Relaxed structures from a DFT study of S substituting for Al at the coincidence interface of NiAl(110) with O-terminated α-quartz SiO2(0001)

They can include metastable forms and reference structures, such as a clean host or a free molecule. Learned potentials proposed many of the starting structures, and made any amorphous part.

A periodic cell (Al91Ni92O96SSi40), relaxed in r2SCAN with the first 54 atoms held:
320
Lattice="8.5906 0 0 0 20.2483 0 -0.2055 -1.1179 22.9978" pbc="T T T"
Al 0.323 1.729 0.011
Al 5.979 9.548 0.025
Al 0.394 13.598 -0.001
Ni 4.376 11.595 0.145
Ni 4.623 15.631 0.084
Ni 7.573 15.771 0.084
Al 6.074 5.73 0.183
Ni 1.766 19.882 0.2
Ni 4.412 19.917 0.238
Ni 7.407 20.069 0.189
Ni 7.306 3.6 0.286
Ni 2.131 4.267 0.263
Ni 1.568 7.398 0.301
Ni 7.726 11.599 0.334
Ni 4.506 3.777 0.377
Ni 7.671 7.635 0.387
Ni 3.167 9.546 0.438
Ni 1.755 11.624 0.533
O 2.204 10.683 20.132
Si 1.721 12.199 20.113
Si 6.151 -0.818 20.418
Si 1.805 7.101 20.401
Si 5.924 9.851 20.381
Si 6.051 14.707 20.443
Si 1.688 17.089 20.406
Si 5.831 4.633 20.533
Si 1.35 2.234 20.606
O 5.475 0.411 21.19
O 1.165 8.38 21.202
O 6.087 8.532 21.294
O 2.344 15.921 21.348
O 1.01 3.581 21.419
O 5.422 11.062 21.354
O 6.557 13.489 21.383
O 5.229 15.69 21.448
O 6.41 18.176 21.432
O 2.326 6.003 21.451
Al 2.36 9.73 21.535
O 0.728 17.831 21.503
O 6.87 3.853 21.569
O 1.46 12.817 21.64
O 1.416 0.973 21.668
O 4.889 5.296 21.715
Al -0.101 4.444 22.546
Al 3.287 5 22.596
Al 5.874 12.322 22.563
Al 5.809 16.915 22.613
Al 5.644 0.659 22.918
Al 0.334 8.46 22.94
Al 3.006 16.685 22.894
Al 0.069 16.781 22.876
Al 2.833 0.674 22.972
Al 2.891 12.56 22.989
Ni 1.487 14.754 22.977
Ni 4.697 13.73 1.823
Ni 4.661 17.788 1.836
Ni 7.371 17.812 1.768
Ni 7.422 13.736 1.914
Al 3.174 15.743 1.942
Ni 1.737 17.765 1.904
Ni 7.421 1.649 2.008
Al 0.362 3.651 2.034
Al 0.325 15.734 1.967
Al 6.056 15.758 1.978
Al 0.266 19.818 2.046
Ni 1.719 1.55 2.066
Ni 4.566 1.605 2.077
Ni 7.551 5.647 2.068
Ni 4.492 5.673 2.069
Al 6.005 7.647 2.084
Al 3.192 7.734 2.058
Ni 7.479 9.66 2.057
Al 6.046 11.708 2.07
Ni 1.754 13.704 2.096
Al 3.125 19.81 2.123
Al 6.002 19.861 2.062
Al 5.997 3.657 2.202
Ni 1.763 5.7 2.186
Ni 4.719 9.708 2.188
Al 3.265 11.684 2.25
Al 3.113 3.589 2.25
Al 0.367 7.692 2.267
Ni 1.682 9.717 2.308
Al 0.279 11.716 2.317
Al 0.262 17.767 3.914
Al 3.19 17.766 3.938
Al 6.034 13.74 4.041
Ni 7.455 15.747 4.003
Ni 1.744 15.75 3.952
Ni 4.622 15.761 3.984
Al 6.036 17.782 3.966
Al 0.276 1.586 4.093
Al 3.138 1.575 4.138
Al 6.031 1.587 4.113
Ni 7.489 3.608 4.108
Al 0.312 5.634 4.147
Al 6.025 5.628 4.109
Ni 7.437 7.635 4.107
Ni 4.603 7.652 4.082
Al 6.072 9.681 4.149
Al 0.291 13.746 4.107
Al 3.208 13.74 4.074
Ni 1.684 19.808 4.071
Ni 4.601 19.798 4.067
Ni 7.454 19.804 4.069
Ni 1.679 3.603 4.177
Ni 4.584 3.604 4.171
Al 3.157 5.637 4.169
Ni 1.784 7.676 4.175
Al 0.277 9.693 4.219
Al 3.197 9.689 4.195
Ni 1.761 11.71 4.24
Ni 4.654 11.703 4.221
Ni 7.429 11.738 4.226
Ni 1.718 17.797 5.861
Al 0.358 15.742 6.047
Al 3.131 15.755 6.031
Al 6.036 15.753 6.05
Ni 4.574 17.791 6.005
Ni 7.487 17.751 5.989
Ni 4.6 1.601 6.144
Ni 7.478 5.633 6.137
Al 6.025 7.631 6.132
Ni 1.746 13.711 6.134
Ni 4.608 13.745 6.118
Al 0.292 19.8 6.112
Al 3.133 19.815 6.079
Al 6.03 19.801 6.088
Ni 1.676 1.578 6.182
Ni 7.478 1.57 6.178
Al 0.295 3.616 6.212
Al 3.114 3.603 6.173
Al 6.062 3.59 6.178
Ni 4.598 5.586 6.157
Ni 1.706 5.666 6.192
Al 3.188 7.649 6.152
Al 0.287 7.669 6.168
Ni 1.711 9.69 6.217
Ni 4.649 9.655 6.167
Ni 7.445 9.69 6.186
Al 3.19 11.697 6.224
Al 6.044 11.731 6.231
Ni 7.476 13.734 6.182
Al 0.307 11.707 6.277
Al 0.371 17.753 7.947
Al 3.066 17.777 7.945
Ni 7.598 15.747 8.031
Ni 4.484 15.791 8.025
Al 6.037 17.758 7.986
Al 3.146 1.571 8.109
Ni 4.536 3.587 8.149
Al 6.078 5.605 8.108
Ni 1.775 7.687 8.138
Al 3.223 9.653 8.127
Al 3.214 13.726 8.139
Ni 4.536 19.771 8.062
Ni 7.478 19.775 8.137
Al 6.034 1.509 8.153
Al 0.28 1.566 8.239
Al 3.136 5.618 8.162
Al 0.265 5.679 8.218
Ni 4.588 7.615 8.152
Ni 7.406 7.674 8.152
Al 0.239 9.688 8.223
Al 6.016 9.677 8.176
Ni 4.655 11.706 8.208
Al 0.373 13.697 8.187
Al 5.945 13.836 8.207
Ni 1.721 19.826 8.222
Ni 1.707 3.613 8.306
Ni 7.54 3.594 8.268
Ni 1.889 11.679 8.343
Ni 1.79 15.668 8.34
Ni 7.333 11.764 8.354
Ni 6.074 15.857 9.832
Ni 4.514 17.743 9.761
Ni 7.519 17.804 9.798
Ni 7.441 13.834 9.928
Ni 4.559 1.557 10.001
Ni 1.713 5.618 10.043
Ni 4.669 5.658 9.962
Ni 0.297 7.619 10.049
Ni 1.773 9.597 9.977
Ni 4.618 9.645 10.04
Ni 1.683 17.797 9.961
Ni 1.833 1.566 10.058
Ni 7.365 1.619 10.138
Al 5.967 3.576 10.078
Ni 7.397 5.583 10.15
Ni 7.333 9.594 10.114
Ni 1.866 13.627 10.1
Al 6.032 7.644 10.222
Ni 5.924 19.698 10.169
Al 0.134 -0.397 10.347
Al 0.114 11.789 10.299
Al 0.282 15.814 10.338
Al 3.142 7.585 10.388
Al 3.338 15.761 10.377
Al 3.236 3.646 10.496
Al 3.289 19.735 10.459
Al 0.379 3.546 10.618
Al 5.951 11.726 10.642
S 2.312 11.52 10.739
O 3.288 14.467 11.622
Al 6.018 17.526 11.646
O 7.654 11.142 11.661
O 5.061 12.472 11.925
O 0.203 15.323 12.048
Al 5.547 0.864 12.096
O 2.804 7.941 12.249
Al 0.971 7.95 12.197
Al 1.364 18.363 12.182
O 0.32 -0.427 12.318
O 0.642 4.148 12.318
O 3.635 4.131 12.263
Al 5.277 5.373 12.283
O 7.086 5.574 12.296
O 2.917 19.221 12.528
O 7.113 1.439 12.649
Si 4.096 13.503 12.693
O 4.615 17.198 12.658
O 7.245 17.38 12.876
O 4.457 1.711 13.15
O 0.518 9.353 13.077
Si 8.36 5.164 13.181
O 4.999 6.824 13.161
Si 8.219 10.666 13.161
Si 8.215 16.186 13.25
Si 8.284 0.653 13.388
Si 4.031 18.445 13.427
Si 4.018 3.168 13.518
Si 3.856 7.841 13.513
O 5.06 14.465 13.611
O 0.659 6.581 13.678
O 0.485 11.922 13.738
O 3.049 12.708 13.713
O 0.999 17.247 13.68
O 5.251 19.524 13.728
O 0.799 1.69 13.936
O 5.306 4.173 13.943
O 4.476 9.278 13.927
O 6.906 10.368 14.031
O 7.577 15.228 14.392
O 7.801 4.597 14.609
Si 1.817 12.178 14.643
O 7.66 -0.168 14.661
O 2.938 3.084 14.71
O 2.995 7.236 14.745
Si 6.101 14.638 14.828
O 3.307 17.947 14.791
Si 5.741 9.663 14.869
Si 6.163 -0.581 15.102
Si 1.836 17.387 15.131
Si 1.736 2.098 15.182
Si 6.322 4.402 15.23
Si 1.475 6.953 15.151
O 2.049 10.774 15.456
O 6.275 13.199 15.54
O 6.276 8.31 15.595
O 1.755 15.91 15.679
O 2.221 0.698 15.822
O 0.944 8.313 15.843
O 1.498 13.302 15.775
O 5.503 15.687 15.909
O 6.129 18.27 15.868
O 5.468 0.571 15.982
O 5.839 5.705 16.032
O 5.289 10.734 15.978
O 6.231 3.09 16.131
O 1.438 5.661 16.101
O 1.164 18.479 16.095
O 0.986 2.986 16.311
Si 1.553 9.675 16.549
Si 5.739 12.136 16.635
Si 6.05 7.167 16.706
Si 1.564 14.64 16.659
Si 5.773 16.997 16.802
Si 1.701 -0.429 16.857
Si 5.673 1.825 16.968
Si 1.249 4.38 17.086
O 2.836 9.26 17.435
O 4.41 12.656 17.382
O 0.373 10.258 17.491
O 0.181 14.808 17.492
O 4.249 2.209 17.629
O 7.385 7.072 17.625
O 4.757 7.486 17.606
O 2.854 14.707 17.626
O 4.398 17.241 17.631
O 0.441 0.127 17.675
O 6.928 11.922 17.689
O 7.074 16.814 17.747
O 2.964 -0.788 17.778
O -0.109 4.653 17.93
O 2.58 4.231 18.028
O 6.746 1.439 18.087
Si 3.864 8.545 18.445
Si 3.843 13.727 18.438
Si 8.056 11.133 18.512
Si 8.151 15.899 18.523
Si 3.859 18.414 18.615
Si 3.601 3.177 18.747
Si 7.953 5.992 18.681
Si 8.035 0.761 18.762
O 0.829 16.729 19.087
O 4.82 9.602 19.199
O 0.373 12.283 19.231
O 5.1 14.424 19.162
O 5.203 19.09 19.158
O 0.65 6.566 19.433
O 0.186 1.957 19.541
O 4.848 3.883 19.508
O 3.048 7.693 19.56
O 7.334 10.213 19.632
O 2.938 13.087 19.588
O 6.746 5.644 19.693
O 7.593 -0.399 19.785
O 2.768 2.325 19.834
O 7.425 15.295 19.823
O 2.958 17.929 19.856

A periodic cell (Al91Ni92O96SSi40), relaxed in r2SCAN with the first 54 atoms held:
320
Lattice="8.5906 0 0 0 20.2483 0 -0.2055 -1.1179 22.9978" pbc="T T T"
Al 0.323 1.729 0.011
Al 5.979 9.548 0.025
Al 0.394 13.598 -0.001
Ni 4.376 11.595 0.145
Ni 4.623 15.631 0.084
Ni 7.573 15.771 0.084
Al 6.074 5.73 0.183
Ni 1.766 19.882 0.2
Ni 4.412 19.917 0.238
Ni 7.407 20.069 0.189
Ni 7.306 3.6 0.286
Ni 2.131 4.267 0.263
Ni 1.568 7.398 0.301
Ni 7.726 11.599 0.334
Ni 4.506 3.777 0.377
Ni 7.671 7.635 0.387
Ni 3.167 9.546 0.438
Ni 1.755 11.624 0.533
O 2.204 10.683 20.132
Si 1.721 12.199 20.113
Si 6.151 -0.818 20.418
Si 1.805 7.101 20.401
Si 5.924 9.851 20.381
Si 6.051 14.707 20.443
Si 1.688 17.089 20.406
Si 5.831 4.633 20.533
Si 1.35 2.234 20.606
O 5.475 0.411 21.19
O 1.165 8.38 21.202
O 6.087 8.532 21.294
O 2.344 15.921 21.348
O 1.01 3.581 21.419
O 5.422 11.062 21.354
O 6.557 13.489 21.383
O 5.229 15.69 21.448
O 6.41 18.176 21.432
O 2.326 6.003 21.451
Al 2.36 9.73 21.535
O 0.728 17.831 21.503
O 6.87 3.853 21.569
O 1.46 12.817 21.64
O 1.416 0.973 21.668
O 4.889 5.296 21.715
Al -0.101 4.444 22.546
Al 3.287 5 22.596
Al 5.874 12.322 22.563
Al 5.809 16.915 22.613
Al 5.644 0.659 22.918
Al 0.334 8.46 22.94
Al 3.006 16.685 22.894
Al 0.069 16.781 22.876
Al 2.833 0.674 22.972
Al 2.891 12.56 22.989
Ni 1.487 14.754 22.977
Ni 4.7 13.737 1.818
Ni 4.663 17.796 1.833
Ni 7.374 17.816 1.769
Ni 7.423 13.739 1.91
Al 3.176 15.752 1.937
Ni 1.738 17.773 1.904
Ni 7.425 1.656 2.007
Al 0.365 3.66 2.033
Al 0.327 15.74 1.968
Al 6.059 15.765 1.974
Al 0.268 19.825 2.046
Ni 1.721 1.563 2.064
Ni 4.57 1.614 2.079
Ni 4.5 5.676 2.068
Ni 7.559 5.657 2.068
Al 3.201 7.737 2.059
Al 6.012 7.653 2.088
Ni 7.482 9.667 2.063
Al 6.046 11.712 2.068
Ni 1.759 13.712 2.091
Al 3.126 19.82 2.122
Al 6.004 19.869 2.062
Al 6.003 3.667 2.203
Ni 1.769 5.705 2.185
Ni 4.721 9.71 2.192
Al 3.273 11.693 2.25
Al 3.118 3.599 2.251
Al 0.376 7.705 2.27
Ni 1.7 9.727 2.318
Al 0.287 11.721 2.318
Al 0.269 17.777 3.917
Al 3.19 17.785 3.938
Al 6.025 13.756 4.028
Ni 1.759 15.76 3.951
Ni 4.62 15.787 3.973
Ni 7.451 15.757 4.002
Al 6.039 17.8 3.959
Al 0.282 1.601 4.092
Al 3.143 1.592 4.136
Al 6.04 1.605 4.112
Ni 7.5 3.626 4.109
Al 6.04 5.646 4.11
Al 0.324 5.654 4.15
Ni 4.611 7.659 4.087
Ni 7.448 7.66 4.113
Al 0.302 13.759 4.096
Al 3.227 13.756 4.069
Ni 1.688 19.821 4.071
Ni 4.603 19.819 4.065
Ni 7.461 19.819 4.069
Ni 1.685 3.617 4.176
Ni 4.594 3.621 4.169
Al 3.167 5.651 4.169
Ni 1.807 7.691 4.178
Al 0.298 9.711 4.22
Al 3.221 9.704 4.212
Al 6.065 9.697 4.164
Ni 1.788 11.726 4.24
Ni 4.657 11.719 4.23
Ni 7.424 11.751 4.217
Ni 1.725 17.81 5.877
Al 0.361 15.767 6.028
Al 3.148 15.777 6.03
Al 6.023 15.783 6.041
Ni 4.577 17.823 5.995
Ni 7.488 17.778 5.982
Ni 4.609 1.628 6.141
Ni 7.494 5.669 6.145
Al 6.037 7.666 6.135
Ni 1.791 13.737 6.113
Ni 4.617 13.757 6.15
Ni 7.444 13.781 6.114
Al 0.297 19.825 6.11
Al 3.137 19.84 6.078
Al 6.037 19.829 6.083
Ni 1.684 1.603 6.178
Ni 7.487 1.598 6.181
Al 0.306 3.645 6.214
Al 3.125 3.63 6.17
Al 6.077 3.618 6.177
Ni 4.617 5.617 6.153
Ni 1.725 5.691 6.195
Al 0.318 7.695 6.167
Al 3.211 7.682 6.172
Ni 1.757 9.723 6.233
Ni 4.645 9.708 6.243
Ni 7.471 9.711 6.167
Al 0.31 11.736 6.241
Al 6.061 11.756 6.239
Al 3.195 11.725 6.255
Al 0.369 17.791 7.946
Al 3.084 17.806 7.948
Ni 4.494 15.801 8.031
Ni 7.583 15.802 8
Al 6.027 17.786 7.974
Al 3.155 1.598 8.104
Ni 4.548 3.615 8.14
Al 6.094 5.632 8.112
Ni 7.441 7.7 8.136
Al 0.324 13.761 8.06
Ni 4.548 19.801 8.056
Ni 7.478 19.811 8.133
Ni 1.728 -0.394 8.216
Al 6.044 1.541 8.154
Al 0.291 1.597 8.241
Al 0.292 5.703 8.228
Al 3.169 5.659 8.157
Ni 1.806 7.724 8.162
Ni 4.633 7.673 8.171
Al 0.272 9.699 8.199
Al 3.208 9.713 8.223
Al 6.116 9.722 8.175
Al 3.221 13.728 8.184
Al 5.981 13.854 8.24
Ni 1.729 3.645 8.305
Ni 7.555 3.621 8.27
Ni 1.718 11.723 8.326
Ni 4.682 11.72 8.273
Ni 7.409 11.795 8.298
Ni 1.782 15.707 8.294
Ni 6.096 15.86 9.838
Ni 4.531 17.743 9.767
Ni 7.495 17.855 9.786
Ni 7.526 13.834 9.929
Ni 1.692 17.836 9.95
Ni 4.566 1.59 9.996
Ni 1.768 5.661 10.043
Ni 4.682 5.701 9.967
Ni 4.746 9.633 10.01
Ni 1.68 9.707 10.047
Ni 1.666 13.744 9.977
Ni 1.843 1.593 10.056
Ni 7.377 1.645 10.144
Al 5.973 3.605 10.075
Ni 0.314 7.624 10.053
Ni 7.422 5.58 10.152
Al 6.129 7.641 10.221
Ni 7.466 9.613 10.171
Ni 5.919 19.724 10.169
Al 0.145 -0.372 10.346
Al 0.249 15.905 10.308
Al 3.302 -0.493 10.432
Al 3.161 7.685 10.39
Al 3.549 11.661 10.356
Al 3.273 15.796 10.373
Al 3.253 3.675 10.494
Al 0.405 3.579 10.624
Al 6.213 11.858 10.637
S 1.391 11.763 10.792
O 4.655 12.421 11.645
O 3.239 14.62 11.724
Al 6.041 17.542 11.654
O 7.303 10.997 11.754
O 0.167 15.329 11.998
Al 5.548 0.88 12.086
Al 0.955 7.977 12.202
Al 1.372 18.363 12.178
O 0.318 -0.433 12.316
O 3.644 4.138 12.267
O 0.645 4.156 12.334
Al 5.277 5.382 12.291
O 7.084 5.579 12.313
O 2.794 7.994 12.255
O 7.122 1.441 12.633
O 4.624 17.189 12.641
O 2.912 19.21 12.553
Si 3.979 13.552 12.688
O 7.236 17.364 12.911
O 0.449 9.376 13.046
Si 8.111 10.671 13.142
O 4.468 1.716 13.156
Si 8.36 5.172 13.195
O 4.982 6.839 13.152
Si 8.216 16.164 13.238
Si 8.284 0.651 13.385
Si 4.033 18.424 13.427
Si 4.023 3.173 13.521
Si 3.855 7.871 13.511
O 5.173 14.279 13.524
O 0.661 6.59 13.681
O 0.406 11.933 13.705
O 2.975 12.729 13.703
O 1.007 17.215 13.662
O 5.246 19.508 13.732
O 0.802 1.683 13.936
O 4.503 9.301 13.918
O 5.307 4.179 13.951
O 6.959 10.377 14.231
O 7.601 15.171 14.368
O 7.801 4.611 14.626
Si 1.727 12.172 14.621
O 7.651 -0.164 14.657
O 2.938 3.084 14.707
O 2.993 7.272 14.746
Si 6.13 14.576 14.804
O 3.318 17.895 14.788
Si 5.73 9.65 14.928
Si 6.16 -0.596 15.1
Si 1.832 17.37 15.12
Si 1.738 2.096 15.18
Si 6.323 4.389 15.241
Si 1.477 6.958 15.151
O 1.997 10.771 15.427
O 6.222 8.268 15.618
O 6.269 13.17 15.577
O 1.72 15.903 15.69
O 2.228 0.701 15.826
O 0.928 8.306 15.849
O 1.451 13.293 15.765
O 5.484 15.674 15.811
O 6.139 18.248 15.855
O 5.459 0.541 15.994
O 5.227 10.703 16.037
O 6.24 3.055 16.112
O 1.455 5.659 16.094
O 5.821 5.665 16.073
O 1.165 18.485 16.061
O 0.987 2.986 16.306
Si 1.541 9.672 16.541
Si 6.025 7.134 16.736
Si 5.722 12.104 16.666
Si 1.551 14.622 16.66
Si 1.713 -0.441 16.846
Si 5.771 16.956 16.756
Si 5.678 1.804 16.965
Si 1.258 4.379 17.079
O 2.84 9.263 17.413
O 4.402 12.64 17.411
O 0.379 10.25 17.507
O 0.189 14.771 17.524
O 4.261 2.2 17.635
O 7.375 7.063 17.634
O 4.737 7.457 17.64
O 2.859 14.692 17.602
O 4.415 17.206 17.615
O 2.985 -0.824 17.746
O 0.465 0.106 17.689
O 6.92 11.895 17.707
O 7.072 16.747 17.694
O -0.1 4.653 17.925
O 2.588 4.224 18.02
O 6.761 1.421 18.076
Si 3.857 8.553 18.443
Si 3.839 13.729 18.444
Si 8.06 11.121 18.525
Si 8.152 15.884 18.523
Si 3.875 18.384 18.598
Si 3.606 3.172 18.745
Si 7.958 5.986 18.683
Si 8.047 0.75 18.761
O 0.818 16.733 19.087
O 4.825 9.606 19.191
O 0.37 12.279 19.235
O 5.098 14.43 19.161
O 5.209 19.069 19.156
O 0.656 6.563 19.428
O 0.189 1.953 19.539
O 4.85 3.883 19.507
O 3.039 7.719 19.569
O 7.344 10.202 19.649
O 2.928 13.106 19.597
O 6.754 5.638 19.698
O 7.595 -0.403 19.788
O 2.769 2.325 19.834
O 7.422 15.305 19.831
O 2.962 17.91 19.837

A periodic cell (Al91Ni92O96SSi40), relaxed in r2SCAN with the first 54 atoms held:
320
Lattice="8.5906 0 0 0 20.2483 0 -0.2055 -1.1179 22.9978" pbc="T T T"
Al 0.323 1.729 0.011
Al 5.979 9.548 0.025
Al 0.394 13.598 -0.001
Ni 4.376 11.595 0.145
Ni 4.623 15.631 0.084
Ni 7.573 15.771 0.084
Al 6.074 5.73 0.183
Ni 1.766 19.882 0.2
Ni 4.412 19.917 0.238
Ni 7.407 20.069 0.189
Ni 7.306 3.6 0.286
Ni 2.131 4.267 0.263
Ni 1.568 7.398 0.301
Ni 7.726 11.599 0.334
Ni 4.506 3.777 0.377
Ni 7.671 7.635 0.387
Ni 3.167 9.546 0.438
Ni 1.755 11.624 0.533
O 2.204 10.683 20.132
Si 1.721 12.199 20.113
Si 6.151 -0.818 20.418
Si 1.805 7.101 20.401
Si 5.924 9.851 20.381
Si 6.051 14.707 20.443
Si 1.688 17.089 20.406
Si 5.831 4.633 20.533
Si 1.35 2.234 20.606
O 5.475 0.411 21.19
O 1.165 8.38 21.202
O 6.087 8.532 21.294
O 2.344 15.921 21.348
O 1.01 3.581 21.419
O 5.422 11.062 21.354
O 6.557 13.489 21.383
O 5.229 15.69 21.448
O 6.41 18.176 21.432
O 2.326 6.003 21.451
Al 2.36 9.73 21.535
O 0.728 17.831 21.503
O 6.87 3.853 21.569
O 1.46 12.817 21.64
O 1.416 0.973 21.668
O 4.889 5.296 21.715
Al -0.101 4.444 22.546
Al 3.287 5 22.596
Al 5.874 12.322 22.563
Al 5.809 16.915 22.613
Al 5.644 0.659 22.918
Al 0.334 8.46 22.94
Al 3.006 16.685 22.894
Al 0.069 16.781 22.876
Al 2.833 0.674 22.972
Al 2.891 12.56 22.989
Ni 1.487 14.754 22.977
Ni 4.698 13.738 1.83
Ni 4.66 17.796 1.835
Ni 7.375 17.822 1.777
Ni 7.426 13.746 1.919
Al 3.176 15.752 1.944
Ni 1.739 17.775 1.904
Ni 7.42 1.656 1.994
Al 0.362 3.664 2.027
Al 0.327 15.745 1.969
Al 6.057 15.768 1.979
Al 0.271 19.83 2.037
Ni 1.724 1.568 2.054
Ni 4.562 1.62 2.063
Ni 4.497 5.682 2.067
Ni 7.556 5.661 2.07
Al 3.198 7.742 2.061
Al 6.014 7.657 2.09
Ni 7.483 9.673 2.054
Al 6.049 11.72 2.067
Ni 1.757 13.718 2.096
Al 3.124 19.822 2.118
Al 5.999 19.872 2.053
Al 6.003 3.673 2.199
Ni 1.76 5.711 2.183
Ni 4.725 9.717 2.184
Al 3.267 11.7 2.248
Al 3.115 3.608 2.25
Al 0.367 7.71 2.269
Ni 1.686 9.731 2.309
Al 0.283 11.733 2.318
Al 0.274 17.784 3.918
Al 3.185 17.789 3.942
Ni 1.751 15.768 3.96
Ni 4.621 15.788 3.991
Ni 7.457 15.777 3.999
Al 6.034 17.805 3.962
Ni 7.46 19.822 4.043
Al 0.281 1.61 4.066
Al 3.138 1.605 4.122
Al 6.035 1.615 4.086
Ni 7.497 3.631 4.107
Al 6.048 5.657 4.108
Ni 4.614 7.669 4.088
Ni 7.449 7.671 4.132
Al 0.297 13.772 4.116
Al 3.218 13.765 4.081
Al 6.037 13.77 4.051
Ni 1.687 19.826 4.061
Ni 4.597 19.829 4.053
Ni 1.67 3.638 4.172
Ni 4.597 3.636 4.162
Al 0.309 5.666 4.15
Al 3.158 5.667 4.16
Ni 1.784 7.7 4.178
Al 0.289 9.72 4.218
Al 3.209 9.714 4.185
Al 6.075 9.709 4.154
Ni 1.771 11.734 4.238
Ni 4.667 11.734 4.207
Ni 7.429 11.768 4.22
Ni 1.72 17.828 5.894
Al 3.139 15.793 6.043
Ni 4.569 17.833 5.997
Ni 7.495 17.786 5.981
Al 6.043 19.84 6.049
Ni 4.617 1.644 6.108
Ni 7.483 1.607 6.126
Al 3.115 3.647 6.141
Ni 4.624 5.634 6.121
Al 0.358 15.778 6.051
Al 6.036 15.793 6.054
Al 0.286 19.838 6.085
Al 3.133 19.861 6.058
Ni 1.663 1.623 6.153
Al 6.083 3.642 6.164
Al 0.296 3.668 6.217
Ni 1.7 5.71 6.176
Ni 7.498 5.682 6.175
Al 0.295 7.718 6.202
Al 3.218 7.699 6.152
Al 6.031 7.688 6.152
Ni 1.756 9.745 6.218
Ni 4.625 9.732 6.175
Ni 7.473 9.727 6.176
Al 0.304 11.756 6.248
Al 3.21 11.759 6.213
Al 6.053 11.782 6.235
Ni 1.772 13.749 6.154
Ni 4.616 13.794 6.153
Ni 7.468 13.777 6.191
Ni 4.482 15.847 8.046
Ni 7.594 15.813 8.035
Al 0.353 17.825 7.974
Al 6.031 17.811 7.951
Al 3.082 17.86 7.956
Ni 4.58 19.853 8.001
Ni 7.47 -0.393 8.107
Al 3.14 1.629 8.066
Al 6.059 1.602 8.114
Ni 4.542 3.63 8.082
Al 3.177 5.678 8.087
Al 6.039 5.681 8.098
Ni 1.833 7.739 8.115
Al 6.024 9.736 8.11
Ni 1.685 -0.353 8.165
Al 0.27 1.653 8.207
Ni 4.6 7.695 8.182
Ni 7.368 7.727 8.195
Al 0.307 9.727 8.211
Al 3.222 9.734 8.184
Al 0.371 13.775 8.168
Al 3.222 13.778 8.206
Ni 1.728 3.693 8.289
Ni 7.57 3.738 8.315
Al 0.288 5.778 8.279
Ni 1.815 11.774 8.269
Ni 4.642 11.77 8.257
Al 5.973 13.881 8.252
Ni 1.792 15.765 8.31
Ni 7.396 11.793 8.358
Ni 6.066 15.904 9.85
Ni 4.559 17.83 9.755
Ni 7.436 17.905 9.795
Ni 4.578 1.681 9.935
Ni 4.595 5.748 9.949
Ni 1.816 1.658 10.02
Al 5.957 3.711 10.049
Ni 1.882 5.689 9.995
Ni 0.47 7.709 10.046
Ni 4.698 9.688 10.02
Ni 7.345 9.715 10
Ni 1.787 9.804 10.042
Ni 7.504 13.889 9.963
Ni 1.7 17.904 9.977
Ni 5.922 -0.438 10.142
Ni 7.373 1.738 10.105
Ni 7.233 5.882 10.146
Ni 1.806 13.703 10.123
Al 3.283 -0.388 10.176
Al 0.112 -0.321 10.348
Al 3.293 11.673 10.333
Al 0.298 11.803 10.318
Al 0.247 15.972 10.289
Al 3.127 7.732 10.409
Al 3.296 15.897 10.405
Al 0.391 3.683 10.541
Al 3.272 3.721 10.5
Al 6.066 11.846 10.564
S 7.223 7.906 11.102
O 4.567 12.395 11.626
O 7.647 11.402 11.715
O 3.127 14.573 11.66
Al 5.976 17.636 11.687
Al 5.535 1.001 11.999
O 0.104 15.351 11.95
O 0.659 4.255 12.247
Al 1.352 18.421 12.229
O 0.243 -0.4 12.285
O 3.632 4.097 12.304
Al 5.168 5.323 12.291
O 6.966 5.372 12.309
Al 0.899 8.029 12.283
O 2.73 7.962 12.295
O 4.497 17.217 12.556
O 7.081 1.498 12.659
Si 3.917 13.541 12.659
O 7.153 17.351 12.934
O 2.738 19.188 12.941
O 0.553 9.529 13.047
O 4.427 1.665 13.157
Si 8.295 5.136 13.171
O 4.918 6.774 13.161
Si 8.162 10.776 13.172
Si 8.164 16.163 13.215
Si 8.228 0.666 13.388
Si 3.797 7.801 13.537
O 5.09 14.308 13.487
Si 3.948 18.34 13.546
Si 3.998 3.119 13.561
O 0.554 6.611 13.682
O 2.934 12.726 13.699
O 0.946 17.167 13.67
O 5.189 19.369 13.841
O 0.375 11.999 13.878
O 0.757 1.681 13.955
O 5.261 4.116 14.02
O 4.434 9.227 13.969
O 6.828 10.355 13.961
O 7.554 15.125 14.307
O 7.611 -0.181 14.641
O 7.798 4.544 14.608
O 2.896 3.055 14.727
Si 1.761 12.168 14.704
O 2.933 7.183 14.76
Si 6.077 14.584 14.76
Si 5.723 9.627 14.865
O 3.346 17.602 14.877
Si 6.136 -0.62 15.138
Si 1.785 17.295 15.129
Si 1.698 2.071 15.2
Si 1.408 6.926 15.16
Si 6.32 4.365 15.254
O 2.042 10.739 15.44
O 6.216 13.173 15.528
O 6.305 8.291 15.581
O 1.538 15.862 15.749
O 2.216 0.692 15.846
O 0.906 8.304 15.84
O 5.476 15.692 15.778
O 1.54 13.245 15.884
O 5.453 0.568 15.984
O 5.863 5.693 16.034
O 5.295 10.699 15.985
O 6.176 18.276 15.986
O 1.166 18.482 16.011
O 1.366 5.634 16.104
O 6.262 3.08 16.194
O 0.949 2.956 16.334
Si 1.543 9.652 16.548
Si 5.726 12.107 16.64
Si 6.067 7.155 16.703
Si 1.558 14.598 16.739
Si 1.719 -0.478 16.837
Si 5.787 16.928 16.779
Si 5.686 1.797 16.988
Si 1.224 4.351 17.099
O 2.83 9.234 17.426
O 4.402 12.615 17.402
O 0.376 10.256 17.49
O 7.397 7.063 17.628
O 4.771 7.491 17.594
O 2.915 14.732 17.604
O 0.486 0.052 17.716
O 4.265 2.184 17.657
O 6.938 11.918 17.672
O 0.228 14.662 17.655
O 7.105 16.646 17.669
O 4.457 17.144 17.684
O 3.006 19.36 17.703
O 2.579 4.212 18.01
O -0.116 4.63 17.97
O 6.77 1.376 18.083
Si 3.867 8.536 18.441
Si 3.856 13.721 18.435
Si 8.056 11.128 18.511
Si 8.172 15.841 18.558
Si 3.889 18.357 18.604
Si 3.604 3.171 18.747
Si 7.953 5.986 18.693
Si 8.064 0.722 18.767
O 0.828 16.729 19.084
O 4.814 9.599 19.2
O 0.362 12.267 19.248
O 5.127 14.398 19.153
O 5.21 19.076 19.155
O 0.652 6.568 19.432
O 0.202 1.94 19.529
O 4.848 3.895 19.501
O 3.052 7.683 19.555
O 7.327 10.203 19.621
O 2.917 13.108 19.573
O 6.743 5.658 19.707
O 7.606 -0.414 19.809
O 2.774 2.334 19.847
O 2.962 17.919 19.848
O 7.427 15.332 19.882
